Relaxed structures from a DFT study of an adlayer of SiF on Ir(211)

They can include metastable forms and reference structures, such as a clean host or a free molecule. Learned potentials proposed many of the starting structures, and made any amorphous part.

A slab (F12Ir72Si12), relaxed in rev-vdW-DF2 with the first 36 atoms held:
96
Lattice="10.5678 0 0 -2.1136 10.3543 0 0 0 25" pbc="T T F"
Ir 9.511 0.863 6
Ir 7.397 2.589 6
Ir 5.284 4.314 6
Ir 3.17 6.04 6
Ir 1.057 7.766 6
Ir -1.057 9.492 6
Ir 3.523 0 6.788
Ir 1.409 1.726 6.788
Ir -0.705 3.451 6.788
Ir 7.75 5.177 6.788
Ir 5.636 6.903 6.788
Ir 3.523 8.629 6.788
Ir 5.988 0.863 7.575
Ir 3.875 2.589 7.575
Ir 1.761 4.314 7.575
Ir -0.352 6.04 7.575
Ir 8.102 7.766 7.575
Ir 5.988 9.492 7.575
Ir 0 0 8.363
Ir 8.454 1.726 8.363
Ir 6.341 3.451 8.363
Ir 4.227 5.177 8.363
Ir 2.114 6.903 8.363
Ir 0 8.629 8.363
Ir 2.466 0.863 9.151
Ir 0.352 2.589 9.151
Ir 8.806 4.314 9.151
Ir 6.693 6.04 9.151
Ir 4.579 7.766 9.151
Ir 2.466 9.492 9.151
Ir 7.045 0 9.938
Ir 4.932 1.726 9.938
Ir 2.818 3.451 9.938
Ir 0.705 5.177 9.938
Ir -1.409 6.903 9.938
Ir 7.045 8.629 9.938
Ir 9.508 0.86 10.664
Ir 7.395 2.586 10.664
Ir 5.281 4.311 10.664
Ir 3.168 6.037 10.664
Ir 1.054 7.763 10.664
Ir -1.059 9.489 10.664
Ir 3.525 0.003 11.524
Ir 1.412 1.729 11.524
Ir -0.702 3.455 11.525
Ir 7.753 5.18 11.525
Ir 5.639 6.906 11.524
Ir 3.525 8.632 11.524
Ir 5.983 0.857 12.258
Ir 3.87 2.582 12.258
Ir 1.756 4.308 12.258
Ir -0.357 6.034 12.258
Ir 8.097 7.76 12.258
Ir 5.983 9.485 12.258
Ir 0 0 13.024
Ir 8.454 1.726 13.024
Ir 6.341 3.451 13.024
Ir 4.227 5.178 13.024
Ir 2.114 6.903 13.024
Ir 0 8.629 13.024
Ir 2.373 0.749 14.022
Ir 0.262 2.478 14.011
Ir 8.714 4.2 14.022
Ir 6.603 5.929 14.011
Ir 4.487 7.652 14.022
Ir 2.376 9.382 14.009
Ir 7.121 0.092 14.714
Ir 5.007 1.819 14.714
Ir 2.894 3.545 14.715
Ir 0.78 5.27 14.714
Ir -1.333 6.995 14.714
Ir 7.121 8.722 14.715
Si 9.448 0.787 15.176
Si 7.335 2.511 15.185
Si 5.223 4.237 15.175
Si 3.108 5.963 15.187
Si 0.994 7.69 15.175
Si -1.12 9.415 15.187
Si 3.102 1.642 16.059
Si 0.985 3.364 16.052
Si 9.442 5.093 16.058
Si 7.326 6.815 16.052
Si 5.215 8.545 16.059
Si 3.098 10.267 16.051
F 9.636 1.019 16.765
F 7.519 2.739 16.776
F 5.411 4.47 16.764
F 3.291 6.19 16.777
F 1.183 7.923 16.764
F -0.936 9.641 16.777
F 2.868 1.357 17.604
F 0.748 3.075 17.595
F 9.209 4.808 17.603
F 7.089 6.526 17.595
F 4.982 8.259 17.604
F 2.861 9.977 17.595

A slab (F12Ir72Si12), relaxed in rev-vdW-DF2 with the first 36 atoms held:
96
Lattice="10.5678 0 0 -2.1136 10.3543 0 0 0 25" pbc="T T F"
Ir 9.511 0.863 6
Ir 7.397 2.589 6
Ir 5.284 4.314 6
Ir 3.17 6.04 6
Ir 1.057 7.766 6
Ir -1.057 9.492 6
Ir 3.523 0 6.788
Ir 1.409 1.726 6.788
Ir -0.705 3.451 6.788
Ir 7.75 5.177 6.788
Ir 5.636 6.903 6.788
Ir 3.523 8.629 6.788
Ir 5.988 0.863 7.575
Ir 3.875 2.589 7.575
Ir 1.761 4.314 7.575
Ir -0.352 6.04 7.575
Ir 8.102 7.766 7.575
Ir 5.988 9.492 7.575
Ir 0 0 8.363
Ir 8.454 1.726 8.363
Ir 6.341 3.451 8.363
Ir 4.227 5.177 8.363
Ir 2.114 6.903 8.363
Ir 0 8.629 8.363
Ir 2.466 0.863 9.151
Ir 0.352 2.589 9.151
Ir 8.806 4.314 9.151
Ir 6.693 6.04 9.151
Ir 4.579 7.766 9.151
Ir 2.466 9.492 9.151
Ir 7.045 0 9.938
Ir 4.932 1.726 9.938
Ir 2.818 3.451 9.938
Ir 0.705 5.177 9.938
Ir -1.409 6.903 9.938
Ir 7.045 8.629 9.938
Ir 9.506 0.863 10.683
Ir 7.399 2.591 10.662
Ir 5.285 4.31 10.683
Ir 3.163 6.031 10.665
Ir 1.052 7.76 10.673
Ir -1.064 9.483 10.665
Ir 3.522 0.003 11.516
Ir 1.427 1.719 11.517
Ir 9.852 3.459 11.509
Ir 7.759 5.168 11.509
Ir 5.625 6.92 11.517
Ir 3.525 8.628 11.516
Ir 5.991 0.866 12.276
Ir 3.883 2.581 12.269
Ir 1.74 4.302 12.254
Ir -0.367 6.022 12.282
Ir 8.093 7.742 12.254
Ir 5.979 9.497 12.269
Ir 8.423 1.776 13.038
Ir 6.396 3.43 13.038
Ir 2.13 6.901 13.016
Ir -0.005 8.644 13.017
Ir 10.563 0.016 13.056
Ir 4.243 5.176 13.053
Ir 0.279 2.551 13.893
Ir 6.669 5.96 13.894
Ir 2.39 9.399 13.944
Ir 2.351 0.752 14.052
Ir 4.491 7.628 14.058
Ir 2.825 3.49 14.615
Ir 7.08 8.641 14.615
Ir 0.795 5.251 14.728
Ir -1.355 7.003 14.727
Ir 7.091 0.052 14.776
Ir 4.974 1.782 14.775
Si 9.348 0.797 15.042
Si 5.253 4.142 15.043
Si 0.993 7.686 15.081
Ir 8.442 3.867 15.215
Si 3.072 5.878 15.212
Si -1.195 9.36 15.206
Si 7.064 2.18 16.016
Si 0.043 3.34 16.017
Si 7.491 5.887 16.017
Si 3.021 10.171 16.041
Si 2.988 1.745 16.09
Si 5.34 8.455 16.093
Si -0.714 5.596 16.47
F 9.699 0.931 16.63
F 5.315 4.513 16.631
F 1.203 7.944 16.669
F 3.269 6.155 16.789
F -0.959 9.614 16.781
F 0.549 2.959 17.482
F 7.019 6.306 17.483
F 2.806 1.435 17.633
F 6.913 1.994 17.605
F 5.072 8.216 17.636
F 2.789 9.89 17.581
F -0.521 5.831 18.03

A slab (F13Ir72Si13), relaxed in rev-vdW-DF2 with the first 36 atoms held:
98
Lattice="10.5678 0 0 -2.1136 10.3543 0 0 0 25" pbc="T T F"
Ir 9.511 0.863 6
Ir 7.397 2.589 6
Ir 5.284 4.314 6
Ir 3.17 6.04 6
Ir 1.057 7.766 6
Ir -1.057 9.492 6
Ir 3.523 0 6.788
Ir 1.409 1.726 6.788
Ir -0.705 3.451 6.788
Ir 7.75 5.177 6.788
Ir 5.636 6.903 6.788
Ir 3.523 8.629 6.788
Ir 5.988 0.863 7.575
Ir 3.875 2.589 7.575
Ir 1.761 4.314 7.575
Ir -0.352 6.04 7.575
Ir 8.102 7.766 7.575
Ir 5.988 9.492 7.575
Ir 0 0 8.363
Ir 8.454 1.726 8.363
Ir 6.341 3.451 8.363
Ir 4.227 5.177 8.363
Ir 2.114 6.903 8.363
Ir 0 8.629 8.363
Ir 2.466 0.863 9.151
Ir 0.352 2.589 9.151
Ir 8.806 4.314 9.151
Ir 6.693 6.04 9.151
Ir 4.579 7.766 9.151
Ir 2.466 9.492 9.151
Ir 7.045 0 9.938
Ir 4.932 1.726 9.938
Ir 2.818 3.451 9.938
Ir 0.705 5.177 9.938
Ir -1.409 6.903 9.938
Ir 7.045 8.629 9.938
Ir 9.504 0.859 10.674
Ir 7.393 2.602 10.673
Ir 5.29 4.298 10.682
Ir 3.169 6.023 10.676
Ir 1.05 7.757 10.665
Ir -1.061 9.493 10.668
Ir 1.412 1.73 11.506
Ir 9.848 3.467 11.497
Ir 7.758 5.173 11.492
Ir 5.616 6.909 11.481
Ir 3.521 8.63 11.502
Ir 1.407 10.346 11.505
Ir 5.985 0.876 12.305
Ir 3.892 2.589 12.3
Ir 1.753 4.308 12.277
Ir -0.356 6.026 12.277
Ir 8.111 7.76 12.268
Ir 5.971 9.483 12.281
Ir 8.411 1.721 12.981
Ir 4.259 5.145 13.041
Ir 2.123 6.913 13.017
Ir 10.523 0.021 13.096
Ir 6.343 3.441 13.087
Ir 0.002 8.63 13.056
Ir 0.281 2.554 13.848
Ir 6.736 6.071 13.76
Ir 2.407 0.814 13.878
Ir 2.401 9.397 13.939
Ir 4.519 7.632 13.966
Ir 0.763 5.28 14.682
Ir 7.08 8.616 14.73
Ir 7.125 0.046 14.791
Ir 2.803 3.502 14.805
Ir -1.386 6.934 14.801
Ir 5.007 1.804 14.93
Si -1.156 9.384 15.037
Si 9.332 1.01 15.14
Si 3.164 5.882 15.103
Si 0.987 7.648 15.123
Ir 8.616 3.448 15.19
Si 6.513 4.469 15.364
Si 2.928 1.491 16.013
Si 0.621 3.36 16.003
Si 5.196 8.423 16.04
Si 3.022 10.12 16.041
Si 7.092 2.008 16.168
Si 4.587 3.698 16.343
Si -1.031 5.234 16.352
Si 7.794 7.44 16.638
F -0.743 9.645 16.574
F 9.863 0.808 16.666
F 3.391 6.148 16.701
F 1.246 7.878 16.702
F 6.907 6.218 17.262
F 2.729 1.237 17.565
F 0.686 2.999 17.556
F 4.996 8.136 17.591
F 2.825 9.837 17.59
F 7.01 1.847 17.76
F 4.413 3.634 17.928
F -0.878 5.498 17.924
F 8.221 8.176 17.976

A slab (F13Ir72Si13), relaxed in rev-vdW-DF2 with the first 36 atoms held:
98
Lattice="10.5678 0 0 -2.1136 10.3543 0 0 0 25" pbc="T T F"
Ir 9.511 0.863 6
Ir 7.397 2.589 6
Ir 5.284 4.314 6
Ir 3.17 6.04 6
Ir 1.057 7.766 6
Ir -1.057 9.492 6
Ir 3.523 0 6.788
Ir 1.409 1.726 6.788
Ir -0.705 3.451 6.788
Ir 7.75 5.177 6.788
Ir 5.636 6.903 6.788
Ir 3.523 8.629 6.788
Ir 5.988 0.863 7.575
Ir 3.875 2.589 7.575
Ir 1.761 4.314 7.575
Ir -0.352 6.04 7.575
Ir 8.102 7.766 7.575
Ir 5.988 9.492 7.575
Ir 0 0 8.363
Ir 8.454 1.726 8.363
Ir 6.341 3.451 8.363
Ir 4.227 5.177 8.363
Ir 2.114 6.903 8.363
Ir 0 8.629 8.363
Ir 2.466 0.863 9.151
Ir 0.352 2.589 9.151
Ir 8.806 4.314 9.151
Ir 6.693 6.04 9.151
Ir 4.579 7.766 9.151
Ir 2.466 9.492 9.151
Ir 7.045 0 9.938
Ir 4.932 1.726 9.938
Ir 2.818 3.451 9.938
Ir 0.705 5.177 9.938
Ir -1.409 6.903 9.938
Ir 7.045 8.629 9.938
Ir 9.506 0.876 10.661
Ir 7.402 2.58 10.683
Ir 5.285 4.296 10.682
Ir 3.172 6.03 10.669
Ir 1.06 7.754 10.656
Ir -1.067 9.494 10.667
Ir 3.545 0.005 11.502
Ir 1.398 1.732 11.508
Ir -0.688 3.447 11.512
Ir 7.756 5.169 11.526
Ir 5.64 6.889 11.513
Ir 3.524 8.63 11.507
Ir 5.996 0.853 12.303
Ir 3.842 2.567 12.282
Ir 1.751 4.308 12.268
Ir -0.353 6.03 12.258
Ir 8.091 7.763 12.273
Ir 5.977 9.502 12.284
Ir 10.526 0.029 13
Ir 8.464 1.7 13.023
Ir 2.112 6.914 13.018
Ir 0.001 8.654 12.971
Ir 6.366 3.406 13.056
Ir 4.237 5.164 13.064
Ir 2.395 0.845 13.855
Ir 6.659 5.933 13.927
Ir 4.502 7.675 13.901
Ir 8.802 4.233 13.952
Ir 2.357 9.393 14.04
Ir 4.85 1.752 14.673
Ir 2.841 3.487 14.718
Ir 0.763 5.296 14.667
Ir -1.302 7.104 14.772
Ir 7.038 8.696 14.754
Ir 7.105 0.217 14.911
Si -1.171 9.54 14.98
Si 5.318 4.101 15.083
Si 3.107 5.892 15.108
Si 1.003 7.729 15.213
Ir 0.144 1.515 15.431
Si 8.38 2.359 15.373
Si 9.457 5.145 16.023
Si 7.293 6.763 16.016
Si 5.002 8.49 15.973
Si 2.999 10.328 16.1
Si 1.064 3.552 16.231
Si 9.06 0.135 16.301
Si 3.444 2.136 16.62
F 5.558 4.468 16.628
F 3.395 6.114 16.678
F 7.694 2.806 16.777
F 1.287 7.816 16.799
Si 1.473 0.992 17.328
F 4.794 8.17 17.513
F -0.502 9.724 17.461
F 9.241 4.836 17.569
F 7.033 6.535 17.565
F 2.661 10.046 17.633
F 1.279 3.916 17.783
F 4.162 2.707 17.937
F 6.865 10.241 17.879
F 0.987 1.385 18.792

A slab (F13Ir72Si13), relaxed in rev-vdW-DF2 with the first 36 atoms held:
98
Lattice="10.5678 0 0 -2.1136 10.3543 0 0 0 25" pbc="T T F"
Ir 9.511 0.863 6
Ir 7.397 2.589 6
Ir 5.284 4.314 6
Ir 3.17 6.04 6
Ir 1.057 7.766 6
Ir -1.057 9.492 6
Ir 3.523 0 6.788
Ir 1.409 1.726 6.788
Ir -0.705 3.451 6.788
Ir 7.75 5.177 6.788
Ir 5.636 6.903 6.788
Ir 3.523 8.629 6.788
Ir 5.988 0.863 7.575
Ir 3.875 2.589 7.575
Ir 1.761 4.314 7.575
Ir -0.352 6.04 7.575
Ir 8.102 7.766 7.575
Ir 5.988 9.492 7.575
Ir 0 0 8.363
Ir 8.454 1.726 8.363
Ir 6.341 3.451 8.363
Ir 4.227 5.177 8.363
Ir 2.114 6.903 8.363
Ir 0 8.629 8.363
Ir 2.466 0.863 9.151
Ir 0.352 2.589 9.151
Ir 8.806 4.314 9.151
Ir 6.693 6.04 9.151
Ir 4.579 7.766 9.151
Ir 2.466 9.492 9.151
Ir 7.045 0 9.938
Ir 4.932 1.726 9.938
Ir 2.818 3.451 9.938
Ir 0.705 5.177 9.938
Ir -1.409 6.903 9.938
Ir 7.045 8.629 9.938
Ir 9.514 0.874 10.683
Ir 7.398 2.581 10.689
Ir 5.28 4.311 10.662
Ir 3.156 6.027 10.662
Ir 1.042 7.766 10.659
Ir -1.068 9.487 10.658
Ir 1.408 1.734 11.505
Ir 9.857 3.447 11.533
Ir 7.744 5.163 11.526
Ir 5.633 6.9 11.505
Ir 3.523 8.628 11.508
Ir 1.439 10.349 11.485
Ir 5.992 9.499 12.247
Ir 6.001 0.853 12.269
Ir 3.868 2.584 12.267
Ir 1.728 4.289 12.337
Ir -0.357 6.025 12.284
Ir 8.104 7.759 12.274
Ir 4.239 5.163 13.033
Ir 2.121 6.9 12.961
Ir -0.009 8.663 12.987
Ir -2.097 10.325 12.996
Ir 8.499 1.749 13.107
Ir 6.366 3.429 13.095
Ir 2.493 0.84 13.76
Ir 4.524 7.669 13.922
Ir 6.677 5.959 13.967
Ir 2.32 9.326 14.053
Ir 8.849 4.162 14.405
Ir 0.29 2.25 14.462
Ir 7.089 8.667 14.634
Ir 7.032 0.012 14.694
Ir -1.35 7.017 14.665
Ir 4.881 1.768 14.776
Ir 0.805 5.474 14.789
Ir 2.825 3.628 14.933
Si 5.181 4.273 15.064
Si 3.112 6.108 15.088
Si 7.226 2.409 15.169
Si 0.845 7.833 15.241
Si 9.304 0.595 15.264
Si 1.376 0.46 15.687
Si 7.867 5.665 15.939
Si 5.31 8.391 16.017
Si 3.054 10.2 16.069
Si -1.77 8.731 16.233
Si -0.49 3.527 16.308
Si 3.611 2.279 16.634
F 5.386 4.6 16.648
Si 1.55 4.4 16.745
F 3.314 6.494 16.666
F 7.192 2.611 16.777
F 0.916 8.175 16.843
F 9.298 0.76 16.905
F 2.363 1.094 17.145
F 7.634 5.669 17.507
F 5.199 8.107 17.574
F 2.808 9.96 17.624
F 9.37 3.32 17.731
F 8.627 8.529 17.81
F 4.081 2.586 18.116
F 2.013 4.827 18.21

A slab (F13Ir72Si13), relaxed in rev-vdW-DF2 with the first 36 atoms held:
98
Lattice="10.5678 0 0 -2.1136 10.3543 0 0 0 25" pbc="T T F"
Ir 9.511 0.863 6
Ir 7.397 2.589 6
Ir 5.284 4.314 6
Ir 3.17 6.04 6
Ir 1.057 7.766 6
Ir -1.057 9.492 6
Ir 3.523 0 6.788
Ir 1.409 1.726 6.788
Ir -0.705 3.451 6.788
Ir 7.75 5.177 6.788
Ir 5.636 6.903 6.788
Ir 3.523 8.629 6.788
Ir 5.988 0.863 7.575
Ir 3.875 2.589 7.575
Ir 1.761 4.314 7.575
Ir -0.352 6.04 7.575
Ir 8.102 7.766 7.575
Ir 5.988 9.492 7.575
Ir 0 0 8.363
Ir 8.454 1.726 8.363
Ir 6.341 3.451 8.363
Ir 4.227 5.177 8.363
Ir 2.114 6.903 8.363
Ir 0 8.629 8.363
Ir 2.466 0.863 9.151
Ir 0.352 2.589 9.151
Ir 8.806 4.314 9.151
Ir 6.693 6.04 9.151
Ir 4.579 7.766 9.151
Ir 2.466 9.492 9.151
Ir 7.045 0 9.938
Ir 4.932 1.726 9.938
Ir 2.818 3.451 9.938
Ir 0.705 5.177 9.938
Ir -1.409 6.903 9.938
Ir 7.045 8.629 9.938
Ir 9.505 0.885 10.674
Ir 7.408 2.584 10.694
Ir 5.285 4.295 10.678
Ir 3.166 6.024 10.668
Ir 1.042 7.757 10.662
Ir -1.061 9.487 10.665
Ir 3.538 0.012 11.522
Ir 1.407 1.737 11.525
Ir -0.697 3.452 11.506
Ir 7.759 5.167 11.52
Ir 5.655 6.895 11.514
Ir 3.524 8.629 11.486
Ir 5.999 0.857 12.292
Ir 3.863 2.588 12.279
Ir 1.73 4.302 12.302
Ir -0.365 6.015 12.273
Ir 8.098 7.731 12.251
Ir 5.974 9.5 12.27
Ir 8.49 1.739 13.034
Ir 6.43 3.404 13.029
Ir 4.256 5.166 13.017
Ir 2.13 6.938 12.981
Ir -0.005 8.659 13.039
Ir 8.409 10.327 12.959
Ir 2.354 0.831 13.944
Ir 4.532 7.685 13.885
Ir 6.669 5.812 14.008
Ir 2.376 9.419 13.977
Ir -1.377 6.991 14.644
Ir 4.93 1.838 14.653
Ir 7.04 8.633 14.701
Ir 7.039 0.11 14.808
Ir 2.865 3.601 14.806
Ir 0.803 5.376 14.752
Ir -0.113 1.791 14.984
Si 3.145 6.016 15.037
Ir 8.534 3.72 15.064
Si 0.97 7.734 15.124
Si -1.261 9.48 15.071
Si 5.228 4.175 15.179
Si 6.99 2.235 15.891
Si 4.961 0.022 16.046
Si 9.099 0.256 15.973
Si 2.021 1.799 16.029
Si 7.321 6.696 16.023
Si 5.059 8.477 15.999
Si -0.925 5.429 16.34
F 3.403 6.397 16.595
Si 1.5 4.24 16.718
F 1.171 7.965 16.71
F -0.928 9.519 16.663
F 5.373 4.5 16.764
Si -0.511 3.033 16.885
F 2.416 1.351 17.512
F 6.837 2.16 17.49
F 9.112 0.079 17.564
F 7.059 6.475 17.572
F 4.905 8.261 17.561
F 2.652 10.094 17.59
F -0.81 5.878 17.88
F 2.112 4.773 18.091
F 9.526 2.593 18.321

A slab (F13Ir72Si13), relaxed in rev-vdW-DF2 with the first 36 atoms held:
98
Lattice="10.5678 0 0 -2.1136 10.3543 0 0 0 25" pbc="T T F"
Ir 9.511 0.863 6
Ir 7.397 2.589 6
Ir 5.284 4.314 6
Ir 3.17 6.04 6
Ir 1.057 7.766 6
Ir -1.057 9.492 6
Ir 3.523 0 6.788
Ir 1.409 1.726 6.788
Ir -0.705 3.451 6.788
Ir 7.75 5.177 6.788
Ir 5.636 6.903 6.788
Ir 3.523 8.629 6.788
Ir 5.988 0.863 7.575
Ir 3.875 2.589 7.575
Ir 1.761 4.314 7.575
Ir -0.352 6.04 7.575
Ir 8.102 7.766 7.575
Ir 5.988 9.492 7.575
Ir 0 0 8.363
Ir 8.454 1.726 8.363
Ir 6.341 3.451 8.363
Ir 4.227 5.177 8.363
Ir 2.114 6.903 8.363
Ir 0 8.629 8.363
Ir 2.466 0.863 9.151
Ir 0.352 2.589 9.151
Ir 8.806 4.314 9.151
Ir 6.693 6.04 9.151
Ir 4.579 7.766 9.151
Ir 2.466 9.492 9.151
Ir 7.045 0 9.938
Ir 4.932 1.726 9.938
Ir 2.818 3.451 9.938
Ir 0.705 5.177 9.938
Ir -1.409 6.903 9.938
Ir 7.045 8.629 9.938
Ir 9.509 0.861 10.667
Ir 7.394 2.579 10.665
Ir 5.275 4.309 10.665
Ir 3.169 6.038 10.667
Ir 1.057 7.762 10.669
Ir -1.06 9.491 10.669
Ir 3.525 0.003 11.521
Ir 1.406 1.732 11.527
Ir -0.699 3.448 11.519
Ir 7.753 5.182 11.515
Ir 5.632 6.908 11.519
Ir 3.53 8.627 11.527
Ir -0.356 6.034 12.243
Ir 8.097 7.76 12.243
Ir 5.98 0.858 12.273
Ir 3.872 2.579 12.273
Ir 1.755 4.309 12.262
Ir 5.984 9.484 12.262
Ir 8.471 1.72 13.049
Ir 6.343 3.454 13.005
Ir 4.218 5.192 13.049
Ir 0.011 8.642 13.045
Ir 0.006 0.028 13.051
Ir 2.14 6.915 13.051
Ir 8.715 4.205 13.949
Ir 6.604 5.928 13.949
Ir 2.406 0.784 13.984
Ir 2.401 9.417 13.983
Ir 0.248 2.495 14.174
Ir 4.509 7.645 14.174
Ir 7.09 0.036 14.706
Ir 5.013 1.825 14.746
Ir 2.844 3.502 14.706
Ir 0.759 5.245 14.674
Ir -1.363 6.959 14.697
Ir 7.101 8.695 14.674
Si 7.312 2.465 15.129
Si 5.18 4.206 15.129
Si 0.963 7.653 15.113
Si -1.148 9.377 15.113
Si 9.423 0.772 15.209
Si 3.099 5.936 15.209
Si 9.405 5.022 16.001
Si 7.266 6.768 16.001
Si 2.663 1.565 16.131
Si 3.114 9.824 16.131
Si 1.142 3.593 16.316
Si 5.406 8.742 16.317
F 7.542 2.749 16.706
F 5.412 4.488 16.706
F 1.16 7.926 16.705
F -0.92 9.623 16.706
F 9.52 0.928 16.814
F 3.232 6.062 16.814
Si 4.616 1.338 17.149
F 1.301 1.892 17.188
F 3.711 8.556 17.188
F 9.148 4.702 17.538
F 7.005 6.452 17.538
F 1.217 4.196 17.798
F 5.984 8.935 17.798
F 5.221 2.077 18.424

A slab (F14Ir72Si14), relaxed in rev-vdW-DF2 with the first 36 atoms held:
100
Lattice="10.5678 0 0 -2.1136 10.3543 0 0 0 25" pbc="T T F"
Ir 9.511 0.863 6
Ir 7.397 2.589 6
Ir 5.284 4.314 6
Ir 3.17 6.04 6
Ir 1.057 7.766 6
Ir -1.057 9.492 6
Ir 3.523 0 6.788
Ir 1.409 1.726 6.788
Ir -0.705 3.451 6.788
Ir 7.75 5.177 6.788
Ir 5.636 6.903 6.788
Ir 3.523 8.629 6.788
Ir 5.988 0.863 7.575
Ir 3.875 2.589 7.575
Ir 1.761 4.314 7.575
Ir -0.352 6.04 7.575
Ir 8.102 7.766 7.575
Ir 5.988 9.492 7.575
Ir 0 0 8.363
Ir 8.454 1.726 8.363
Ir 6.341 3.451 8.363
Ir 4.227 5.177 8.363
Ir 2.114 6.903 8.363
Ir 0 8.629 8.363
Ir 2.466 0.863 9.151
Ir 0.352 2.589 9.151
Ir 8.806 4.314 9.151
Ir 6.693 6.04 9.151
Ir 4.579 7.766 9.151
Ir 2.466 9.492 9.151
Ir 7.045 0 9.938
Ir 4.932 1.726 9.938
Ir 2.818 3.451 9.938
Ir 0.705 5.177 9.938
Ir -1.409 6.903 9.938
Ir 7.045 8.629 9.938
Ir 9.503 0.857 10.666
Ir 7.397 2.576 10.662
Ir 5.277 4.312 10.661
Ir 3.162 6.034 10.666
Ir 1.056 7.753 10.662
Ir -1.064 9.489 10.661
Ir 3.528 0.009 11.495
Ir 1.392 1.726 11.511
Ir -0.696 3.446 11.518
Ir 7.755 5.186 11.495
Ir 5.619 6.903 11.512
Ir 3.531 8.623 11.518
Ir 5.997 0.851 12.273
Ir 3.865 2.582 12.27
Ir 1.75 4.309 12.3
Ir -0.344 6.028 12.273
Ir 8.092 7.759 12.27
Ir 5.977 9.486 12.3
Ir 8.489 1.752 13.044
Ir 6.367 3.472 13.004
Ir 2.149 6.929 13.044
Ir 0.026 8.649 13.005
Ir 10.547 0.014 13.075
Ir 4.206 5.192 13.076
Ir 2.436 0.838 13.822
Ir 6.663 6.015 13.822
Ir 8.744 4.258 13.953
Ir 2.404 9.435 13.953
Ir 0.269 2.474 14.184
Ir 4.497 7.652 14.183
Ir 7.104 0.077 14.711
Ir 5.004 1.828 14.727
Ir 0.764 5.254 14.711
Ir -1.337 7.004 14.727
Ir 2.809 3.44 14.846
Ir 7.036 8.617 14.846
Si 5.247 4.274 14.996
Si -1.094 9.451 14.996
Si 7.311 2.47 15.102
Si 0.97 7.647 15.102
Si 9.389 0.695 15.203
Si 3.049 5.872 15.203
Si 8.942 5.073 16.08
Si 2.6 10.25 16.08
Si 1.038 2.783 16.357
Si 5.264 7.96 16.357
Si 3.778 2.325 16.634
F 5.52 4.588 16.554
Si 8.005 7.501 16.634
F -0.82 9.765 16.554
F 7.566 2.816 16.681
F 1.226 7.993 16.681
F 9.529 0.94 16.808
F 3.189 6.117 16.808
Si 0.33 4.774 17.097
Si 4.557 9.953 17.096
F 3.448 0.673 17.22
F 7.674 5.851 17.22
F 1.309 1.763 17.586
F 5.535 6.941 17.586
F 4.106 2.9 18.075
F 8.333 8.077 18.075
F 7.145 0.471 18.35
F 0.805 5.646 18.351

A slab (F14Ir72Si14), relaxed in rev-vdW-DF2 with the first 36 atoms held:
100
Lattice="10.5678 0 0 -2.1136 10.3543 0 0 0 25" pbc="T T F"
Ir 9.511 0.863 6
Ir 7.397 2.589 6
Ir 5.284 4.314 6
Ir 3.17 6.04 6
Ir 1.057 7.766 6
Ir -1.057 9.492 6
Ir 3.523 0 6.788
Ir 1.409 1.726 6.788
Ir -0.705 3.451 6.788
Ir 7.75 5.177 6.788
Ir 5.636 6.903 6.788
Ir 3.523 8.629 6.788
Ir 5.988 0.863 7.575
Ir 3.875 2.589 7.575
Ir 1.761 4.314 7.575
Ir -0.352 6.04 7.575
Ir 8.102 7.766 7.575
Ir 5.988 9.492 7.575
Ir 0 0 8.363
Ir 8.454 1.726 8.363
Ir 6.341 3.451 8.363
Ir 4.227 5.177 8.363
Ir 2.114 6.903 8.363
Ir 0 8.629 8.363
Ir 2.466 0.863 9.151
Ir 0.352 2.589 9.151
Ir 8.806 4.314 9.151
Ir 6.693 6.04 9.151
Ir 4.579 7.766 9.151
Ir 2.466 9.492 9.151
Ir 7.045 0 9.938
Ir 4.932 1.726 9.938
Ir 2.818 3.451 9.938
Ir 0.705 5.177 9.938
Ir -1.409 6.903 9.938
Ir 7.045 8.629 9.938
Ir 9.492 0.867 10.642
Ir 7.405 2.571 10.642
Ir 5.275 4.311 10.669
Ir 3.152 6.034 10.671
Ir 1.055 7.746 10.671
Ir -1.058 9.482 10.669
Ir 1.398 1.739 11.509
Ir -0.703 3.453 11.522
Ir 7.765 5.169 11.509
Ir 5.631 6.9 11.503
Ir 3.509 8.612 11.505
Ir 1.407 10.348 11.503
Ir 5.992 0.867 12.282
Ir 3.853 2.58 12.299
Ir 1.744 4.306 12.282
Ir -0.357 6.022 12.282
Ir 8.098 7.742 12.299
Ir 5.992 9.496 12.282
Ir 8.473 1.748 12.987
Ir 6.337 3.444 12.96
Ir 8.448 10.349 12.96
Ir 4.199 5.221 13.068
Ir 0.049 8.61 13.068
Ir 2.172 6.974 13.199
Ir 2.442 0.828 13.848
Ir 6.664 6.01 13.848
Ir 4.644 7.821 13.908
Ir 2.508 9.566 13.907
Ir 0.224 2.393 14.162
Ir 8.641 4.15 14.16
Ir 0.641 5.1 14.634
Ir 7.152 0.131 14.671
Ir 5.019 1.867 14.892
Ir 2.789 3.378 14.895
Si 5.335 4.334 14.941
Ir 9.093 6.861 14.894
Ir 7.165 8.743 14.893
Si -1.048 9.546 14.941
Si 2.914 5.707 15.088
Si 0.783 7.447 15.088
Si 9.413 0.748 15.295
Si 7.305 2.47 15.293
Si 5.327 7.858 16.153
Si 2.404 10.243 16.151
Si 1.081 2.613 16.342
Si 8.683 5.033 16.339
F 3.207 6.252 16.571
F 1.26 7.844 16.571
Si 4.06 2.841 16.818
Si 8.313 7.997 16.819
F 9.492 0.968 16.904
F 7.505 2.591 16.901
Si 0.219 4.585 17.031
Si 4.472 9.793 16.979
F 5.564 6.63 17.145
F 1.151 10.23 17.141
F 1.318 1.427 17.381
F 4.882 4.097 17.428
F 7.47 5.029 17.375
F -1.191 9.055 17.429
F 3.664 2.158 18.198
F 0.925 5.453 18.184
F 7.726 7.47 18.198
F 7.156 0.141 18.3
